Relaxed structures from a DFT study of P at the coincidence interface of Mo(110) with N-terminated TiN(111)

They can include metastable forms and reference structures, such as a clean host or a free molecule. Learned potentials proposed many of the starting structures, and made any amorphous part.

A periodic cell (Mo82N52PTi39), relaxed in r2SCAN with the first 40 atoms held:
174
Lattice="7.2762 2.5725 0 -1.819 12.8626 0 -0.2757 -3.5504 21.373" pbc="T T T"
Ti 0.015 -1.74 17.378
Ti 2.944 -1.738 17.407
Ti 1.447 0.794 17.412
Ti 4.363 0.821 17.388
Ti 2.827 3.326 17.446
Ti 5.783 3.336 17.439
Ti 4.052 11.103 17.44
Ti -0.108 3.313 17.484
Ti 4.223 5.902 17.507
Ti -0.28 8.522 17.497
Ti 1.272 5.947 17.57
Ti 2.655 8.497 17.606
Ti 5.615 8.504 17.551
N -0.018 -0.075 18.58
N 2.939 -0.001 18.638
N 1.364 2.379 18.619
N 4.292 2.438 18.578
N 1.493 -2.5 18.743
N 5.896 0.07 18.739
N 2.763 4.922 18.721
N 5.657 4.893 18.734
N -0.099 4.889 18.769
N 4.308 7.502 18.804
N 2.532 10.395 18.79
N 5.403 10.395 18.83
N 1.118 7.726 18.938
Mo 1.327 3.854 20.045
Mo 0.167 -1.526 20.117
Mo 2.932 -1.48 20.129
Mo 4.039 3.883 20.07
Mo 5.771 6.43 20.092
Mo 2.882 6.502 20.074
Mo -0.609 1.146 20.228
Mo 2.06 1.147 20.243
Mo 4.737 1.131 20.185
Mo -0.511 8.806 20.2
Mo 3.935 11.397 20.162
Mo 0.17 6.25 20.304
Mo 4.79 8.903 20.287
Mo 2.164 9.014 20.381
Mo 1.458 3.443 1.017
Mo 4.172 3.448 1.041
Mo 5.991 6.037 0.971
Mo 0.527 6.059 1.007
Mo 3.244 6.056 0.975
Mo 2.364 8.62 1.022
Mo 5.073 8.635 1.024
Mo 2.328 0.891 1.082
Mo 6.896 3.445 1.052
Mo -0.387 8.594 1.107
Mo -1.299 11.188 1.122
Mo 1.436 11.172 1.133
Mo 4.17 11.161 1.112
Mo 3.257 13.779 1.152
Mo 0.485 2.187 3.287
Mo 3.212 2.183 3.303
Mo 5.945 2.183 3.31
Mo -0.381 4.744 3.265
Mo 2.334 4.746 3.263
Mo 5.047 4.751 3.277
Mo 1.457 7.304 3.295
Mo 4.181 7.316 3.263
Mo 0.521 9.877 3.321
Mo 3.257 9.88 3.311
Mo 5.996 9.875 3.299
Mo -0.423 12.473 3.326
Mo 2.318 12.461 3.327
Mo 5.059 12.455 3.339
Mo 2.314 0.884 5.514
Mo 1.412 3.461 5.513
Mo 4.143 3.476 5.522
Mo 6.856 3.464 5.521
Mo 0.508 6.013 5.509
Mo 3.246 6.031 5.507
Mo 5.956 6.016 5.547
Mo -0.402 8.594 5.528
Mo 2.324 8.593 5.51
Mo 5.069 8.597 5.506
Mo -1.32 11.152 5.516
Mo 1.402 11.158 5.523
Mo 4.139 11.156 5.521
Mo 3.213 13.735 5.519
Mo 1.338 -0.435 7.73
Mo 3.164 2.132 7.731
Mo 5.9 2.138 7.674
Mo 0.497 2.195 7.749
P 5.027 4.738 7.665
Mo 2.38 4.777 7.732
Mo 1.464 7.318 7.737
Mo 4.188 7.33 7.701
Mo 2.26 12.411 7.75
Mo -0.348 4.773 7.755
Mo -1.278 7.303 7.756
Mo 0.483 9.854 7.774
Mo 3.25 9.862 7.758
Mo 4.996 12.429 7.769
Mo 4.569 0.764 10.038
Mo 5.837 3.397 9.955
Mo 4.219 5.825 9.965
Mo 2.686 8.434 10.037
Mo -0.212 8.45 10.032
Mo 4.18 11.022 10.021
Mo -1.596 11.083 10.031
Mo 1.306 11.057 10.015
Mo 1.551 0.739 10.072
Mo -0.038 3.328 10.148
Mo 2.887 3.3 10.073
Mo 1.259 5.88 10.064
Mo 5.588 8.444 10.051
N 3.047 -0.056 11.28
N 0.012 -0.02 11.263
N 1.441 2.514 11.333
N 4.399 2.54 11.282
N 2.777 5.086 11.314
N 5.711 5.099 11.306
N 1.237 7.608 11.345
N 4.155 7.568 11.309
N -0.197 10.19 11.306
N 2.705 10.172 11.32
N 5.609 10.175 11.337
N 4.168 12.773 11.293
N -0.202 5.097 11.357
Ti 1.535 -0.926 12.504
Ti 2.908 1.674 12.543
Ti 5.87 1.666 12.5
Ti 2.647 11.923 12.526
Ti -0.039 1.679 12.557
Ti 1.328 4.238 12.571
Ti 4.294 4.247 12.562
Ti -0.194 6.774 12.618
Ti 2.745 6.78 12.596
Ti 5.67 6.788 12.597
Ti -1.702 9.337 12.559
Ti 1.23 9.337 12.586
Ti 4.153 9.332 12.594
N 0.072 -1.795 13.724
N 1.464 0.781 13.715
N 4.411 0.784 13.712
N 5.792 3.359 13.731
N 1.185 11.062 13.747
N -0.104 3.366 13.777
N 2.844 3.366 13.752
N 1.288 5.929 13.806
N 4.223 5.936 13.798
N -0.229 8.484 13.794
N 2.696 8.484 13.806
N 5.622 8.494 13.811
N 4.116 11.051 13.769
Ti 0.012 -0.078 14.97
Ti 2.952 -0.086 14.976
Ti 5.878 -0.088 14.993
Ti 1.391 2.482 14.977
Ti 4.349 2.493 14.984
Ti 2.778 5.051 15.031
Ti 5.721 5.055 15.002
Ti -0.281 10.197 15.015
Ti 2.66 10.194 15.045
Ti -0.163 5.047 15.059
Ti 1.248 7.63 15.095
Ti 4.173 7.633 15.088
Ti 5.597 10.201 15.071
N 1.487 -0.926 16.181
N 4.421 -0.926 16.211
N -0.06 1.633 16.205
N 2.886 1.64 16.179
N 5.829 1.645 16.174
N 4.274 4.203 16.234
N -1.738 9.358 16.247
N 1.324 4.206 16.28
N -0.205 6.77 16.337
N 2.726 6.771 16.338
N 5.665 6.769 16.304
N 1.205 9.35 16.299
N 4.126 9.342 16.333

A periodic cell (Mo82N52PTi39), relaxed in r2SCAN with the first 40 atoms held:
174
Lattice="7.2762 2.5725 0 -1.819 12.8626 0 -0.2757 -3.5504 21.373" pbc="T T T"
Ti 0.015 -1.74 17.378
Ti 2.944 -1.738 17.407
Ti 1.447 0.794 17.412
Ti 4.363 0.821 17.388
Ti 2.827 3.326 17.446
Ti 5.783 3.336 17.439
Ti 4.052 11.103 17.44
Ti -0.108 3.313 17.484
Ti 4.223 5.902 17.507
Ti -0.28 8.522 17.497
Ti 1.272 5.947 17.57
Ti 2.655 8.497 17.606
Ti 5.615 8.504 17.551
N -0.018 -0.075 18.58
N 2.939 -0.001 18.638
N 1.364 2.379 18.619
N 4.292 2.438 18.578
N 1.493 -2.5 18.743
N 5.896 0.07 18.739
N 2.763 4.922 18.721
N 5.657 4.893 18.734
N -0.099 4.889 18.769
N 4.308 7.502 18.804
N 2.532 10.395 18.79
N 5.403 10.395 18.83
N 1.118 7.726 18.938
Mo 1.327 3.854 20.045
Mo 0.167 -1.526 20.117
Mo 2.932 -1.48 20.129
Mo 4.039 3.883 20.07
Mo 5.771 6.43 20.092
Mo 2.882 6.502 20.074
Mo -0.609 1.146 20.228
Mo 2.06 1.147 20.243
Mo 4.737 1.131 20.185
Mo -0.511 8.806 20.2
Mo 3.935 11.397 20.162
Mo 0.17 6.25 20.304
Mo 4.79 8.903 20.287
Mo 2.164 9.014 20.381
Mo 1.463 3.444 1.001
Mo 4.177 3.449 1.03
Mo 6.899 3.447 1.042
Mo 5.995 6.038 0.964
Mo 0.528 6.06 1
Mo 3.249 6.059 0.965
Mo 2.365 8.622 1.015
Mo 5.076 8.641 1.01
Mo 2.336 0.891 1.074
Mo -0.382 8.595 1.098
Mo -1.291 11.19 1.115
Mo 1.443 11.169 1.121
Mo 4.174 11.161 1.106
Mo 3.263 13.777 1.143
Mo -0.371 4.753 3.247
Mo 2.345 4.757 3.247
Mo 4.184 7.322 3.25
Mo 0.5 2.187 3.268
Mo 3.221 2.189 3.281
Mo 5.959 2.186 3.291
Mo 5.057 4.758 3.258
Mo 1.464 7.316 3.274
Mo 0.535 9.88 3.31
Mo 3.267 9.882 3.3
Mo 6.006 9.88 3.284
Mo -0.405 12.469 3.299
Mo 2.329 12.467 3.311
Mo 5.068 12.461 3.325
Mo 2.324 0.888 5.499
Mo 1.431 3.474 5.477
Mo 4.154 3.478 5.473
Mo 6.877 3.469 5.49
Mo 0.541 6.029 5.492
Mo 3.26 6.04 5.499
Mo 5.987 6.04 5.49
Mo -0.39 8.6 5.501
Mo 2.345 8.591 5.51
Mo 5.08 8.596 5.489
Mo -1.317 11.173 5.492
Mo 1.417 11.168 5.509
Mo 4.144 11.158 5.497
Mo 3.221 13.753 5.485
Mo 1.322 -0.428 7.728
Mo 0.53 2.198 7.721
Mo 3.208 2.16 7.692
Mo 5.888 2.156 7.707
Mo -0.312 4.777 7.724
Mo 2.411 4.789 7.722
Mo 5.114 4.777 7.731
Mo -1.273 7.252 7.707
Mo 4.221 7.343 7.722
Mo 0.534 9.888 7.746
Mo 2.252 12.427 7.745
Mo 4.93 12.473 7.678
Mo 1.521 7.308 7.751
Mo 3.252 9.875 7.771
P -0.753 8.818 9.319
Mo 4.56 0.758 10.048
Mo -1.575 11.027 10.034
Mo 1.381 11.145 10.04
Mo 1.617 0.779 10.055
Mo -0.149 3.286 10.072
Mo 2.865 3.289 10.063
Mo 5.918 3.308 10.069
Mo 1.271 5.875 10.116
Mo 4.189 5.88 10.058
Mo 2.679 8.436 10.076
Mo 5.534 8.356 10.069
Mo 4.255 11.027 10.051
N 0.11 -0.059 11.297
N 3.051 -0.033 11.326
N 1.387 2.539 11.32
N 4.392 2.539 11.288
N -0.212 5.045 11.345
N 2.752 5.059 11.348
N 5.681 5.088 11.342
N 2.717 10.183 11.331
N 4.173 12.784 11.305
N 1.242 7.602 11.371
N 4.133 7.59 11.381
N 5.539 10.092 11.449
N -0.17 10.313 11.43
Ti 2.915 1.685 12.55
Ti 5.866 1.662 12.531
Ti -0.21 6.814 12.505
Ti 1.179 9.312 12.502
Ti 1.542 -0.895 12.552
Ti -0.042 1.676 12.557
Ti 1.313 4.233 12.602
Ti 4.265 4.249 12.578
Ti 2.723 6.774 12.605
Ti 5.66 6.79 12.622
Ti -1.689 9.325 12.55
Ti 4.123 9.326 12.645
Ti 2.651 11.915 12.552
N 0.076 -1.795 13.738
N 4.413 0.784 13.728
N 5.788 3.361 13.739
N 1.467 0.811 13.751
N -0.117 3.364 13.793
N 2.832 3.368 13.764
N 1.271 5.928 13.808
N 4.224 5.928 13.825
N -0.231 8.477 13.793
N 2.667 8.47 13.83
N 5.618 8.494 13.819
N 1.192 11.061 13.764
N 4.116 11.052 13.786
Ti 0.014 -0.073 14.986
Ti 2.959 -0.073 14.998
Ti 5.885 -0.094 15.002
Ti 1.389 2.488 14.991
Ti 4.346 2.496 14.984
Ti 2.778 5.042 15.044
Ti 5.724 5.047 15.014
Ti -0.276 10.207 15.027
Ti -0.172 5.056 15.071
Ti 1.244 7.62 15.098
Ti 4.164 7.614 15.114
Ti 2.651 10.19 15.056
Ti 5.59 10.194 15.076
N 1.489 -0.923 16.186
N 4.421 -0.926 16.216
N -0.058 1.633 16.215
N 2.886 1.648 16.189
N 5.827 1.645 16.177
N 4.276 4.202 16.245
N -1.736 9.355 16.247
N 1.321 4.211 16.288
N -0.211 6.77 16.343
N 2.718 6.768 16.346
N 5.665 6.768 16.311
N 1.201 9.345 16.303
N 4.124 9.337 16.337

A periodic cell (Mo83N52PTi39), relaxed in r2SCAN with the first 40 atoms held:
175
Lattice="7.2762 2.5725 0 -1.819 12.8626 0 -0.2757 -3.5504 21.373" pbc="T T T"
Ti 0.015 -1.74 17.378
Ti 2.944 -1.738 17.407
Ti 1.447 0.794 17.412
Ti 4.363 0.821 17.388
Ti 2.827 3.326 17.446
Ti 5.783 3.336 17.439
Ti 4.052 11.103 17.44
Ti -0.108 3.313 17.484
Ti 4.223 5.902 17.507
Ti -0.28 8.522 17.497
Ti 1.272 5.947 17.57
Ti 2.655 8.497 17.606
Ti 5.615 8.504 17.551
N -0.018 -0.075 18.58
N 2.939 -0.001 18.638
N 1.364 2.379 18.619
N 4.292 2.438 18.578
N 1.493 -2.5 18.743
N 5.896 0.07 18.739
N 2.763 4.922 18.721
N 5.657 4.893 18.734
N -0.099 4.889 18.769
N 4.308 7.502 18.804
N 2.532 10.395 18.79
N 5.403 10.395 18.83
N 1.118 7.726 18.938
Mo 1.327 3.854 20.045
Mo 0.167 -1.526 20.117
Mo 2.932 -1.48 20.129
Mo 4.039 3.883 20.07
Mo 5.771 6.43 20.092
Mo 2.882 6.502 20.074
Mo -0.609 1.146 20.228
Mo 2.06 1.147 20.243
Mo 4.737 1.131 20.185
Mo -0.511 8.806 20.2
Mo 3.935 11.397 20.162
Mo 0.17 6.25 20.304
Mo 4.79 8.903 20.287
Mo 2.164 9.014 20.381
Mo 1.462 3.446 1.003
Mo 6.899 3.447 1.035
Mo 4.174 3.451 1.027
Mo 5.997 6.038 0.963
Mo 0.528 6.062 0.999
Mo 3.247 6.063 0.957
Mo 2.366 8.627 1.012
Mo 5.078 8.644 1.008
Mo 2.333 0.896 1.073
Mo -0.384 8.601 1.091
Mo -1.294 11.191 1.108
Mo 1.443 11.172 1.115
Mo 4.173 11.167 1.101
Mo 3.259 13.781 1.141
Mo -0.36 4.762 3.249
Mo 2.344 4.758 3.244
Mo 5.054 4.762 3.231
Mo 1.459 7.335 3.249
Mo 4.198 7.334 3.229
Mo 0.501 2.195 3.273
Mo 3.212 2.189 3.291
Mo 5.942 2.183 3.276
Mo 0.527 9.889 3.3
Mo 3.269 9.896 3.287
Mo 6.006 9.891 3.281
Mo -0.405 12.465 3.284
Mo 2.322 12.469 3.312
Mo 5.064 12.46 3.314
Mo 6.835 3.407 5.406
Mo 3.294 6.113 5.399
Mo 2.312 0.886 5.493
Mo 1.429 3.486 5.531
Mo 4.126 3.482 5.492
Mo 5.998 6.049 5.486
Mo 0.558 6.064 5.477
Mo -0.39 8.613 5.495
Mo 2.357 8.636 5.479
Mo 5.095 8.634 5.476
Mo -1.33 11.151 5.487
Mo 1.409 11.168 5.497
Mo 4.148 11.177 5.505
Mo 3.211 13.728 5.495
Mo 0.317 1.8 7.603
Mo 1.357 -0.523 7.725
Mo 3.217 2.107 7.717
Mo 5.868 2.062 7.709
Mo 5.151 4.788 7.709
Mo -0.358 4.864 7.692
Mo 2.693 5.172 7.676
Mo 1.455 7.431 7.716
Mo 4.236 7.459 7.733
Mo 2.25 12.405 7.734
Mo -1.27 7.358 7.751
Mo 0.487 9.87 7.763
Mo 3.256 9.896 7.756
Mo 5 12.419 7.759
P 1.423 3.536 8.491
Mo 4.556 0.736 10.042
Mo 1.236 5.907 10.032
Mo -0.212 8.462 10.038
Mo 2.684 8.474 10.049
Mo 5.586 8.46 10.046
Mo -1.598 11.079 10.037
Mo 1.298 11.066 10.032
Mo 4.182 11.056 10.041
Mo 1.598 0.78 10.09
Mo 5.862 3.297 10.052
Mo -0.248 3.355 10.115
Mo 4.197 5.931 10.109
Mo 2.993 3.39 10.23
N 3.046 -0.072 11.31
N 0.073 -0.039 11.297
N 1.38 2.537 11.335
N 1.236 7.592 11.328
N -0.195 10.196 11.321
N 2.704 10.186 11.335
N 5.609 10.178 11.346
N 4.166 12.784 11.316
N 4.441 2.472 11.357
N -0.2 5.073 11.352
N 2.727 5.131 11.371
N 5.675 5.053 11.395
N 4.152 7.648 11.367
Ti 1.537 -0.925 12.524
Ti 5.865 1.647 12.546
Ti 2.916 1.662 12.546
Ti 2.648 11.914 12.543
Ti -0.041 1.657 12.583
Ti 1.332 4.209 12.599
Ti 4.278 4.244 12.602
Ti -0.194 6.768 12.622
Ti 2.732 6.78 12.624
Ti 5.667 6.79 12.612
Ti -1.697 9.338 12.571
Ti 1.229 9.334 12.591
Ti 4.155 9.344 12.614
N 0.081 -1.797 13.745
N 1.467 0.78 13.732
N 4.412 0.774 13.738
N -0.115 3.366 13.793
N 2.837 3.358 13.773
N 5.791 3.355 13.759
N 1.277 5.927 13.819
N 4.216 5.939 13.82
N -0.228 8.48 13.8
N 2.693 8.486 13.818
N 5.621 8.496 13.826
N 1.187 11.055 13.758
N 4.117 11.057 13.783
Ti 0.019 -0.08 14.991
Ti 2.949 -0.086 14.986
Ti 5.887 -0.097 15.01
Ti 1.388 2.483 14.989
Ti 4.343 2.494 14.993
Ti 2.763 5.057 15.044
Ti 5.719 5.059 15.017
Ti -0.281 10.197 15.025
Ti -0.168 5.058 15.081
Ti 1.244 7.63 15.107
Ti 4.167 7.638 15.101
Ti 2.66 10.192 15.055
Ti 5.594 10.204 15.076
N 1.49 -0.928 16.191
N 4.42 -0.925 16.217
N -0.063 1.632 16.214
N 2.884 1.638 16.187
N 5.825 1.644 16.18
N 4.271 4.204 16.242
N 1.32 4.207 16.288
N -0.208 6.773 16.343
N 2.723 6.774 16.346
N 5.663 6.771 16.309
N 1.206 9.349 16.305
N 4.127 9.345 16.34
N -1.736 9.356 16.255

A slab (Mo83N52PTi39), relaxed in r2SCAN with the first 40 atoms held:
175
Lattice="7.2762 2.5725 0 -1.819 12.8626 0 0 0 32.88" pbc="T T F"
Ti 1.447 0.794 12.41
Ti 2.827 3.326 12.444
Ti 5.783 3.336 12.438
Ti 1.125 11.125 12.406
Ti 4.052 11.103 12.439
Ti 2.544 13.684 12.387
Ti 5.472 13.695 12.376
Ti -0.108 3.313 12.483
Ti 4.223 5.902 12.506
Ti -0.28 8.522 12.495
Ti 5.615 8.504 12.55
Ti 1.272 5.947 12.568
Ti 2.655 8.497 12.605
N 1.364 2.379 13.618
N 4.292 2.438 13.577
N 1.12 12.862 13.637
N 5.439 15.36 13.578
N 2.763 4.922 13.72
N 5.657 4.893 13.733
N -0.326 10.363 13.742
N 4.077 12.933 13.737
N -0.099 4.889 13.768
N 4.308 7.502 13.803
N 2.532 10.395 13.789
N 5.403 10.395 13.829
N 1.118 7.726 13.937
Mo 1.327 3.854 15.044
Mo 4.039 3.883 15.068
Mo 5.771 6.43 15.09
Mo 2.882 6.502 15.072
Mo 1.113 11.383 15.127
Mo 5.624 13.909 15.115
Mo 2.06 1.147 15.241
Mo 6.667 3.719 15.226
Mo -0.511 8.806 15.199
Mo 3.935 11.397 15.161
Mo 2.918 13.994 15.183
Mo 0.17 6.25 15.302
Mo 4.79 8.903 15.285
Mo 2.164 9.014 15.379
P 1.273 5.955 5.631
N 4.291 2.548 6.497
N 5.687 5.123 6.515
N -0.02 5.169 6.489
N 2.605 5.194 6.466
N 1.254 7.455 6.501
N -0.284 10.172 6.52
N 2.629 10.165 6.539
N 1.092 12.779 6.499
N 4.03 12.772 6.516
N 5.427 15.361 6.498
N 1.361 2.54 6.577
N 4.184 7.633 6.634
N 5.607 10.185 6.63
Ti -0.117 1.602 7.314
Ti 2.845 1.606 7.311
Ti 4.218 4.228 7.262
Ti 5.693 6.799 7.337
Ti 1.161 9.324 7.31
Ti -0.38 11.905 7.297
Ti 2.549 11.907 7.311
Ti 3.945 14.489 7.287
Ti 4.1 9.377 7.414
Ti 5.487 11.94 7.352
Ti 1.322 4.099 7.561
Ti -0.311 6.841 7.623
Ti 2.818 6.841 7.631
N 1.426 0.789 8.786
N -0.127 3.39 8.845
N 2.825 3.399 8.815
N 5.754 3.388 8.774
N 1.156 11.037 8.803
N 5.493 13.627 8.791
N 2.543 13.651 8.774
N 4.228 5.941 8.851
N -0.223 8.481 8.87
N 2.692 8.489 8.883
N 5.645 8.493 8.906
N 4.087 11.05 8.854
N 1.297 5.94 8.963
Ti 1.377 2.45 10.001
Ti 4.311 2.497 9.955
Ti 5.705 5.071 9.983
Ti -0.307 10.19 9.992
Ti 2.636 10.193 10.028
Ti 1.101 12.764 9.957
Ti 4.024 12.779 9.976
Ti 5.435 15.345 9.955
Ti -0.15 5.081 10.121
Ti 2.766 5.073 10.075
Ti 4.209 7.663 10.134
Ti 5.578 10.216 10.104
Ti 1.254 7.628 10.156
N -0.071 1.628 11.199
N 2.878 1.632 11.175
N 4.28 4.202 11.231
N -0.35 11.932 11.17
N 2.586 11.935 11.203
N 5.522 11.943 11.248
N 3.989 14.505 11.163
N 1.334 4.199 11.288
N 5.676 6.766 11.315
N 1.193 9.367 11.302
N 4.113 9.361 11.347
N -0.215 6.786 11.354
N 2.741 6.782 11.355
Mo 2.982 2.505 17.337
Mo 5.73 2.487 17.341
Mo 0.26 2.51 17.375
Mo 2.1 5.073 17.389
Mo 4.809 5.09 17.383
Mo -0.622 12.754 17.374
Mo 2.096 12.762 17.407
Mo 4.817 12.761 17.418
Mo -0.644 5.047 17.468
Mo 1.178 7.621 17.495
Mo 3.91 7.617 17.484
Mo 0.257 10.206 17.454
Mo 3.002 10.227 17.52
Mo 5.721 10.214 17.493
Mo 2.086 1.205 19.626
Mo 1.204 3.769 19.638
Mo 3.926 3.773 19.626
Mo 6.645 3.775 19.618
Mo 2.98 14.068 19.646
Mo 0.278 6.335 19.682
Mo 3.012 6.339 19.664
Mo 5.743 6.334 19.655
Mo -0.656 8.914 19.678
Mo 2.082 8.918 19.695
Mo 4.82 8.909 19.697
Mo -1.576 11.5 19.652
Mo 1.148 11.497 19.663
Mo 3.885 11.5 19.679
Mo 0.265 2.482 21.862
Mo 2.987 2.486 21.876
Mo 5.714 2.48 21.882
Mo 2.097 5.044 21.887
Mo -0.632 5.053 21.89
Mo 4.818 5.053 21.866
Mo 1.186 7.627 21.895
Mo 3.914 7.626 21.898
Mo 0.271 10.216 21.884
Mo 3 10.206 21.888
Mo 5.728 10.214 21.902
Mo -0.648 12.785 21.865
Mo 2.09 12.802 21.882
Mo 4.82 12.789 21.887
Mo 2.11 1.185 24.101
Mo 1.198 3.775 24.11
Mo 3.944 3.76 24.126
Mo 6.646 3.788 24.051
Mo 0.275 6.343 24.139
Mo 3.009 6.344 24.14
Mo 5.751 6.344 24.149
Mo -0.655 8.914 24.116
Mo 4.814 8.913 24.144
Mo -1.572 11.522 24.122
Mo 1.165 11.483 24.061
Mo 3.872 11.509 24.134
Mo 2.998 14.066 24.146
Mo 2.072 8.918 24.156
Mo 0.364 2.432 26.229
Mo 3.074 2.57 26.186
Mo 4.884 5.05 26.211
Mo 2.12 5.061 26.234
Mo 2.935 10.215 26.214
Mo 5.701 10.198 26.236
Mo 0.175 10.252 26.236
Mo 4.749 12.681 26.201
Mo -0.626 5.047 26.259
Mo 1.177 7.64 26.258
Mo 3.915 7.629 26.258
Mo 0.605 12.752 26.4
Mo 5.37 15.375 26.407

A slab (Mo83N52PTi39), relaxed in r2SCAN with the first 40 atoms held:
175
Lattice="7.2762 2.5725 0 -1.819 12.8626 0 0 0 32.88" pbc="T T F"
Ti 1.447 0.794 12.41
Ti 2.827 3.326 12.444
Ti 5.783 3.336 12.438
Ti 1.125 11.125 12.406
Ti 4.052 11.103 12.439
Ti 2.544 13.684 12.387
Ti 5.472 13.695 12.376
Ti -0.108 3.313 12.483
Ti 4.223 5.902 12.506
Ti -0.28 8.522 12.495
Ti 5.615 8.504 12.55
Ti 1.272 5.947 12.568
Ti 2.655 8.497 12.605
N 1.364 2.379 13.618
N 4.292 2.438 13.577
N 1.12 12.862 13.637
N 5.439 15.36 13.578
N 2.763 4.922 13.72
N 5.657 4.893 13.733
N -0.326 10.363 13.742
N 4.077 12.933 13.737
N -0.099 4.889 13.768
N 4.308 7.502 13.803
N 2.532 10.395 13.789
N 5.403 10.395 13.829
N 1.118 7.726 13.937
Mo 1.327 3.854 15.044
Mo 4.039 3.883 15.068
Mo 5.771 6.43 15.09
Mo 2.882 6.502 15.072
Mo 1.113 11.383 15.127
Mo 5.624 13.909 15.115
Mo 2.06 1.147 15.241
Mo 6.667 3.719 15.226
Mo -0.511 8.806 15.199
Mo 3.935 11.397 15.161
Mo 2.918 13.994 15.183
Mo 0.17 6.25 15.302
Mo 4.79 8.903 15.285
Mo 2.164 9.014 15.379
P 2.703 6.793 5.578
N 4.303 2.545 6.5
N 1.365 2.557 6.518
N 5.686 5.111 6.534
N 2.743 5.288 6.496
N 1.401 7.525 6.522
N 4.002 7.549 6.509
N -0.273 10.171 6.526
N 2.648 10.173 6.548
N 1.102 12.787 6.503
N 4.045 12.77 6.515
N 5.436 15.373 6.5
N -0.191 5.08 6.567
N 5.585 10.162 6.565
Ti -0.096 1.628 7.309
Ti 2.838 1.631 7.291
Ti 1.287 4.213 7.349
Ti 4.241 4.209 7.311
Ti -0.375 11.913 7.291
Ti 2.562 11.924 7.317
Ti 5.503 11.916 7.336
Ti 3.96 14.491 7.285
Ti -0.238 6.768 7.401
Ti 5.637 6.771 7.369
Ti 1.171 9.352 7.355
Ti 4.1 9.361 7.379
Ti 2.717 6.795 7.952
N 1.429 0.801 8.774
N -0.119 3.382 8.831
N 2.816 3.406 8.805
N 5.757 3.382 8.784
N 1.161 11.044 8.811
N 4.098 11.044 8.836
N 2.552 13.646 8.775
N 5.498 13.629 8.79
N 1.263 5.926 8.946
N 4.233 5.939 8.919
N -0.22 8.47 8.851
N 2.697 8.508 8.938
N 5.617 8.492 8.868
Ti 1.369 2.467 9.955
Ti 4.323 2.477 9.954
Ti 5.697 5.069 9.992
Ti -0.31 10.204 9.987
Ti 2.644 10.187 10.037
Ti 1.102 12.769 9.958
Ti 4.032 12.775 9.968
Ti 5.436 15.349 9.955
Ti 2.769 5.013 10.105
Ti -0.152 5.082 10.077
Ti 5.592 10.213 10.055
Ti 1.215 7.654 10.181
Ti 4.216 7.67 10.174
N -0.061 1.628 11.194
N 2.871 1.638 11.166
N 4.285 4.193 11.242
N -0.348 11.934 11.169
N 2.588 11.941 11.206
N 5.525 11.937 11.237
N 3.992 14.501 11.162
N 1.317 4.191 11.29
N 5.683 6.764 11.322
N 1.187 9.374 11.312
N 4.122 9.371 11.348
N -0.227 6.781 11.354
N 2.735 6.778 11.366
Mo 2.981 2.505 17.338
Mo 5.729 2.487 17.341
Mo 0.258 2.51 17.375
Mo 2.099 5.073 17.389
Mo 4.807 5.09 17.383
Mo -0.623 12.754 17.374
Mo 2.094 12.762 17.407
Mo 4.815 12.761 17.417
Mo -0.645 5.047 17.469
Mo 1.176 7.622 17.495
Mo 3.908 7.617 17.484
Mo 0.255 10.206 17.454
Mo 3 10.227 17.52
Mo 5.719 10.214 17.493
Mo 2.083 1.205 19.627
Mo 1.2 3.77 19.638
Mo 3.923 3.773 19.626
Mo 6.642 3.776 19.619
Mo 2.977 14.069 19.646
Mo 0.274 6.335 19.683
Mo 3.008 6.339 19.664
Mo 5.74 6.335 19.656
Mo -0.659 8.915 19.678
Mo 2.079 8.919 19.695
Mo 4.817 8.91 19.697
Mo -1.579 11.501 19.653
Mo 1.145 11.498 19.663
Mo 3.882 11.501 19.679
Mo 0.26 2.482 21.862
Mo 2.982 2.487 21.878
Mo 5.709 2.481 21.883
Mo 2.092 5.045 21.888
Mo -0.637 5.054 21.891
Mo 4.813 5.054 21.866
Mo 1.181 7.627 21.896
Mo 3.909 7.627 21.898
Mo 0.266 10.217 21.884
Mo 2.994 10.207 21.889
Mo 5.723 10.215 21.902
Mo -0.653 12.786 21.866
Mo 2.085 12.803 21.883
Mo 4.815 12.789 21.887
Mo 2.104 1.185 24.103
Mo 1.192 3.776 24.111
Mo 3.937 3.761 24.128
Mo 6.64 3.788 24.052
Mo 0.268 6.343 24.14
Mo 3.003 6.344 24.14
Mo -0.662 8.915 24.117
Mo 4.807 8.914 24.145
Mo -1.578 11.523 24.122
Mo 1.158 11.484 24.062
Mo 3.865 11.509 24.134
Mo 2.992 14.067 24.147
Mo 5.744 6.344 24.15
Mo 2.065 8.918 24.156
Mo 0.354 2.432 26.23
Mo 3.063 2.57 26.188
Mo 2.112 5.061 26.235
Mo 4.876 5.05 26.212
Mo 2.927 10.215 26.215
Mo 5.693 10.198 26.236
Mo 0.166 10.252 26.237
Mo 4.74 12.681 26.202
Mo -0.634 5.048 26.26
Mo 1.169 7.64 26.259
Mo 3.907 7.629 26.259
Mo 0.591 12.752 26.402
Mo 5.357 15.375 26.407
